Relaxed structures: Pmn21 Cu2CdSiS4(110) on R-3m RbYS2(10-11)

2 cells of Cu2CdSiS4(110) on 4 of RbYS2(10-11), with [1-10] along [2-31-1]; the film is strained by +2.4% and −1.4% in the plane and −0.3% along its normal. The learned potential PET-MAD placed the film on the substrate, for up to three pairs of terminations. DFT then relaxed up to 6 Å on each side of the interface, with the rest of the substrate held and the rest of the film rigid, and the same atoms of each slab alone.

The interface (20 Cd, 40 Cu, 24 Rb, 128 S, 20 Si and 24 Y atoms), relaxed in r2SCAN+rVV10:
256
Lattice="-6.0712 -7.7058 0 10.1187 -7.7058 0 0 0 60.48" pbc="T T F"
Rb -2.048 -10.569 7.502
Rb 6.047 -10.569 7.502
S -4.017 -8.286 8.504
S -0.031 -8.341 8.539
S 4.078 -8.286 8.504
S 8.064 -8.341 8.539
Y 4.035 -14.72 9.603
Y -2.014 -6.955 9.648
Y 2.011 -7.014 9.603
Y 6.081 -6.955 9.648
S -4.065 -5.168 10.322
S 4.03 -5.168 10.322
S 2.041 -12.941 10.387
S 0.018 -5.235 10.387
Rb 3.995 -10.432 11.04
Rb 1.971 -2.726 11.04
Rb 0.055 -10.448 11.064
Rb -1.969 -2.743 11.064
S -2.035 -7.933 12.095
S 2.037 -7.93 12.082
S 6.059 -7.933 12.095
S 0.013 -0.224 12.082
Y -4.049 -6.214 12.935
Y 0.004 -6.235 12.945
Y 4.046 -6.214 12.935
Y 8.099 -6.235 12.945
S 0 -12.314 13.867
S 4.048 -12.314 13.867
S -2.024 -4.608 13.867
S 2.024 -4.608 13.867
Rb -2.024 -9.832 14.668
Rb 2.024 -9.832 14.668
Rb 6.071 -9.832 14.668
Rb 0 -2.126 14.668
S -4.048 -7.35 15.469
S 0 -7.35 15.469
S 4.048 -7.35 15.469
S 8.095 -7.35 15.469
Y 4.048 -13.419 16.4
Y -2.024 -5.713 16.4
Y 2.024 -5.713 16.4
Y 6.071 -5.713 16.4
S 2.024 -11.782 17.331
S 6.071 -11.782 17.331
S 0 -4.077 17.331
S 4.048 -4.077 17.331
Rb 0 -9.3 18.133
Rb 4.048 -9.3 18.133
Rb 8.095 -9.3 18.133
Rb 2.024 -1.595 18.133
S 4.048 -14.524 18.934
S -2.024 -6.818 18.934
S 2.024 -6.818 18.934
S 6.071 -6.818 18.934
Y 2.024 -12.887 19.865
Y -4.048 -5.182 19.865
Y 0 -5.182 19.865
Y 4.048 -5.182 19.865
S 0 -11.251 20.796
S 4.048 -11.251 20.796
S -2.024 -3.545 20.796
S 2.024 -3.545 20.796
Rb -2.024 -8.769 21.597
Rb 2.024 -8.769 21.597
Rb 6.071 -8.769 21.597
Rb 0 -1.063 21.597
S -4.048 -6.287 22.399
S 0 -6.287 22.399
S 4.048 -6.287 22.399
S 8.095 -6.287 22.399
Y 4.033 -12.364 23.324
Y -2.013 -4.675 23.347
Y 2.025 -4.67 23.307
Y 6.062 -4.664 23.312
S -1.993 -10.676 24.185
S 6.051 -10.714 24.227
S -0.002 -3 24.161
S 2.003 -10.7 24.284
Rb -4.041 -8.155 24.975
Rb 8.045 -8.147 25.002
Rb 0.047 -8.232 25.386
Rb 4.048 -8.208 25.362
S 6.028 -5.745 25.795
S 4.041 -13.459 25.886
S 2.014 -5.721 25.897
S -2.01 -5.701 25.99
Y 4 -4.028 26.618
Y 1.926 -11.822 26.711
Y 6.04 -11.687 26.698
Y 0.113 -3.922 26.682
S 8.129 -10.044 27.406
S 2.097 -2.352 27.405
S 3.917 -10.401 27.696
S -0.113 -10.71 28.115
Rb 3.966 -15.185 28.667
Rb -1.9 -8.016 28.677
S 5.695 -8.284 29.55
S 0.37 -4.452 29.627
Cu 4.737 -10.45 29.799
Cd -1.82 -3.074 29.756
S 6.229 -12.222 29.94
S 1.333 -8.024 30.006
Cd 3.636 -7.122 30.148
Cu -0.248 -11.664 30.186
S 1.438 -13.26 30.598
Cu -0.015 -6.375 30.651
S -3.801 -9.418 30.911
Si 6.851 -7.475 31.127
S 3.645 -4.808 31.12
Si 1.761 -3.739 31.117
S 8.537 -8.854 31.328
S 3.297 -10.442 31.622
Cu 0.545 -0.606 31.672
Si 1.61 -9.118 31.816
S -1.886 -6.721 31.806
Si -3.516 -5.302 31.89
S -0.206 -10.206 32.084
S 4.725 -13.917 32.346
Cu 2.813 -12.592 32.294
Cu -2.082 -8.962 32.374
Cu 3.846 -6.273 32.94
S 5.789 -7.515 33.008
S 0.751 -3.845 33.035
Cu -1.145 -2.579 33.091
S 7.026 -11.532 33.386
Cd 5.015 -9.928 33.425
S 2.049 -7.719 33.403
Cd 0.008 -6.225 33.52
S 2.015 -12.796 34.449
Cd -0.035 -11.295 34.396
S -3.023 -8.982 34.469
Cd -5.064 -7.505 34.532
S 8.933 -8.747 34.839
Cu 7.234 -7.207 34.787
S 3.874 -4.894 34.839
Cu 2.174 -3.354 34.787
Cu 2.053 -8.626 35.502
Cu -3.006 -4.773 35.502
S 3.834 -10.072 35.712
S -1.226 -6.219 35.712
Si 3.292 -12.115 36.033
Si -1.768 -8.262 36.033
S 5.068 -13.319 36.177
S 0.009 -9.466 36.177
S 5.771 -7.285 36.565
S 0.712 -3.432 36.565
Si 4.135 -5.899 36.711
Si -0.924 -2.046 36.711
S 7.343 -10.78 37.044
S 2.283 -6.927 37.044
Cu 5.477 -9.459 37.239
Cu 0.418 -5.606 37.239
S 2.244 -12.102 37.904
S -2.815 -8.249 37.904
Cu 0.294 -10.892 37.96
Cu -4.765 -7.039 37.96
S 9.565 -8.342 38.283
Cd 7.543 -6.791 38.324
S 4.505 -4.489 38.283
Cd 2.483 -2.938 38.324
S 4.556 -9.606 39.34
Cd 2.508 -8.089 39.31
S -0.504 -5.753 39.34
Cd -2.551 -4.236 39.31
S 5.396 -13.236 39.721
Cu 3.697 -11.697 39.669
S 0.337 -9.383 39.721
Cu -1.363 -7.844 39.669
Cu 4.587 -5.41 40.384
Cu -0.472 -1.557 40.384
S 6.368 -6.856 40.594
S 1.308 -3.003 40.594
Si 5.826 -8.899 40.916
Si 0.767 -5.046 40.916
S 7.602 -10.103 41.059
S 2.543 -6.25 41.059
S 2.234 -11.775 41.447
S -2.826 -7.922 41.447
Si 0.598 -10.389 41.594
Si -4.462 -6.536 41.594
S 9.877 -7.564 41.926
S 4.817 -3.711 41.926
Cu 8.011 -6.243 42.122
Cu 2.952 -2.39 42.122
S 4.778 -8.886 42.786
Cu 2.828 -7.676 42.842
S -0.281 -5.033 42.786
Cu -2.231 -3.823 42.842
S 6.028 -12.832 43.165
Cd 4.006 -11.28 43.207
S 0.968 -8.979 43.165
Cd -1.054 -7.428 43.207
S 7.09 -6.389 44.223
Cd 5.042 -4.873 44.192
S 2.03 -2.537 44.223
Cd -0.017 -1.02 44.192
S 7.93 -10.02 44.604
Cu 6.23 -8.481 44.551
S 2.871 -6.167 44.604
Cu 1.171 -4.628 44.551
Cu 1.05 -9.899 45.267
Cu -4.009 -6.046 45.267
S 2.83 -11.345 45.477
S -2.229 -7.492 45.477
Si 2.289 -13.389 45.798
Si -2.771 -9.536 45.798
S 4.065 -14.592 45.942
S -0.994 -10.739 45.942
S 4.768 -8.559 46.33
S -0.292 -4.706 46.33
Si 3.132 -7.173 46.476
Si -1.928 -3.32 46.476
S 6.339 -12.053 46.808
S 1.28 -8.2 46.808
Cu 4.474 -10.732 47.004
Cu -0.585 -6.879 47.004
S 7.312 -5.67 47.669
Cu 5.362 -4.46 47.724
S 2.253 -1.817 47.669
Cu 0.303 -0.607 47.724
S 8.569 -9.614 48.037
Cd 6.561 -8.069 48.04
S 3.509 -5.761 48.037
Cd 1.502 -4.216 48.04
S 3.519 -10.923 49.078
Cd 1.47 -9.389 49.067
S -1.54 -7.07 49.078
Cd -3.59 -5.536 49.067
S 4.382 -14.557 49.517
Cu 2.654 -13.027 49.514
S -0.677 -10.705 49.517
Cu -2.406 -9.174 49.514
S 5.28 -8.118 50.245
Cu 3.563 -6.533 50.175
S 0.22 -4.265 50.245
Cu -1.496 -2.68 50.175
Si 4.788 -10.15 50.644
Si -0.272 -6.297 50.644
S 6.587 -11.324 50.799
S 1.528 -7.471 50.799
Cu 7.239 -7.677 51.204
Cu 2.179 -3.824 51.204
S 1.183 -13.138 51.306
S -3.876 -9.285 51.306
Si -0.469 -11.731 51.419
Si -5.528 -7.878 51.419
S 8.908 -8.93 51.887
S 3.848 -5.077 51.887
Cu 1.713 -9.297 52.059
Cu -3.346 -5.444 52.059
Cd 3.35 -12.53 52.377
Cd -1.709 -8.677 52.377
S 3.763 -10.088 52.509
S -1.296 -6.235 52.509
S -0.016 -10.362 53.001
S -5.076 -6.509 53.001

The strained slab of Pmn21 Cu2CdSiS4(110) alone (20 Cd, 40 Cu, 80 S and 20 Si atoms), relaxed in r2SCAN+rVV10:
160
Lattice="-6.0712 -7.7058 0 10.1187 -7.7058 0 0 0 38.4" pbc="T T F"
S 5.64 -8.29 7.443
S 0.581 -4.437 7.442
S 6.319 -11.985 7.934
S 1.26 -8.132 7.934
Cd 3.54 -7.172 8.073
Cd -1.52 -3.32 8.073
Cu 4.996 -10.228 8.376
Cu -0.064 -6.375 8.377
S 1.376 -13.288 8.63
S -3.683 -9.435 8.631
S 8.632 -8.782 9.147
Si 6.844 -7.54 9.053
S 3.573 -4.929 9.147
Si 1.785 -3.687 9.053
Cu -0.337 -12.056 9.228
Cu -5.397 -8.203 9.229
S 3.19 -10.502 9.645
S -1.87 -6.65 9.645
Si 1.56 -9.09 9.81
Si -3.5 -5.238 9.81
S 4.768 -13.922 10.213
S -0.291 -10.069 10.213
Cu 2.825 -12.688 10.282
Cu -2.233 -8.835 10.282
S 5.794 -7.615 10.95
Cu 3.873 -6.353 10.948
Cu -1.186 -2.5 10.948
S 0.734 -3.762 10.95
S 7.058 -11.528 11.37
Cd 5.005 -10.006 11.403
S 1.999 -7.675 11.37
Cd -0.054 -6.154 11.403
S 2.003 -12.822 12.412
Cd -0.036 -11.333 12.417
S -3.056 -8.969 12.412
Cd -5.095 -7.48 12.416
Cu 7.221 -7.215 12.734
Cu 2.162 -3.362 12.734
S 8.921 -8.755 12.786
S 3.861 -4.902 12.786
Cu 2.041 -8.634 13.449
Cu -3.019 -4.781 13.449
S 3.821 -10.079 13.659
S -1.239 -6.227 13.659
Si 3.279 -12.123 13.98
Si -1.78 -8.27 13.98
S 5.056 -13.327 14.124
S -0.004 -9.474 14.124
S 5.758 -7.293 14.512
S 0.699 -3.44 14.512
Si 4.122 -5.907 14.658
Si -0.937 -2.054 14.658
S 7.33 -10.788 14.991
S 2.271 -6.935 14.991
Cu 5.465 -9.467 15.186
Cu 0.405 -5.614 15.186
S 2.232 -12.11 15.851
Cu 0.281 -10.9 15.907
S -2.828 -8.257 15.851
Cu -4.778 -7.047 15.907
S 9.552 -8.35 16.23
S 4.493 -4.497 16.23
Cd 7.53 -6.799 16.271
Cd 2.471 -2.946 16.271
S 4.543 -9.614 17.287
Cd 2.495 -8.097 17.257
S -0.516 -5.761 17.287
Cd -2.564 -4.244 17.257
Cu 3.684 -11.705 17.616
Cu -1.376 -7.852 17.616
S 5.383 -13.244 17.668
S 0.324 -9.391 17.668
Cu 4.575 -5.417 18.331
Cu -0.485 -1.565 18.331
S 6.355 -6.863 18.541
S 1.295 -3.01 18.541
Si 5.813 -8.907 18.863
Si 0.754 -5.054 18.863
S 7.59 -10.111 19.006
S 2.53 -6.258 19.006
S 2.221 -11.783 19.394
S -2.838 -7.93 19.394
Si 0.585 -10.396 19.541
Si -4.474 -6.544 19.541
S 9.864 -7.572 19.873
S 4.805 -3.719 19.873
Cu 7.998 -6.251 20.069
Cu 2.939 -2.398 20.069
S 4.766 -8.894 20.733
S -0.294 -5.041 20.733
Cu 2.815 -7.684 20.789
Cu -2.244 -3.831 20.789
S 6.015 -12.84 21.112
S 0.955 -8.987 21.112
Cd 3.993 -11.288 21.154
Cd -1.067 -7.435 21.154
Cd 5.029 -4.881 22.139
Cd -0.03 -1.028 22.139
S 7.077 -6.397 22.17
S 2.018 -2.545 22.17
Cu 6.218 -8.489 22.498
Cu 1.158 -4.636 22.498
S 7.917 -10.028 22.551
S 2.858 -6.175 22.551
Cu 1.037 -9.907 23.214
Cu -4.022 -6.054 23.214
S 2.817 -11.353 23.424
S -2.242 -7.5 23.424
Si 2.276 -13.397 23.745
Si -2.784 -9.544 23.745
S 4.052 -14.6 23.889
S -1.007 -10.747 23.889
S 4.755 -8.566 24.277
S -0.304 -4.714 24.277
Si 3.119 -7.18 24.423
Si -1.94 -3.328 24.423
S 6.327 -12.061 24.755
S 1.267 -8.208 24.755
Cu 4.461 -10.74 24.951
Cu -0.598 -6.887 24.951
S 7.3 -5.677 25.616
S 2.24 -1.825 25.616
Cu 5.349 -4.468 25.671
Cu 0.29 -0.615 25.671
S 8.556 -9.622 25.984
Cd 6.548 -8.076 25.987
S 3.496 -5.769 25.984
Cd 1.489 -4.224 25.987
S 3.507 -10.931 27.025
Cd 1.457 -9.396 27.014
S -1.553 -7.078 27.025
Cd -3.603 -5.544 27.014
S 4.369 -14.565 27.463
Cu 2.641 -13.035 27.461
S -0.69 -10.713 27.463
Cu -2.419 -9.182 27.461
Cu 3.551 -6.541 28.122
Cu -1.509 -2.688 28.122
S 5.267 -8.126 28.192
S 0.208 -4.273 28.192
Si 4.775 -10.158 28.59
Si -0.284 -6.305 28.59
S 6.574 -11.332 28.746
S 1.515 -7.479 28.746
Cu 7.226 -7.685 29.151
Cu 2.167 -3.832 29.151
S 1.171 -13.146 29.253
S -3.889 -9.293 29.253
Si -0.482 -11.739 29.366
Si -5.541 -7.886 29.366
S 8.895 -8.938 29.834
S 3.836 -5.085 29.834
Cu 1.7 -9.305 30.006
Cu -3.359 -5.452 30.006
Cd 3.337 -12.538 30.323
Cd -1.722 -8.685 30.323
S 3.75 -10.096 30.456
S -1.309 -6.243 30.456
S -0.029 -10.37 30.948
S -5.088 -6.517 30.948
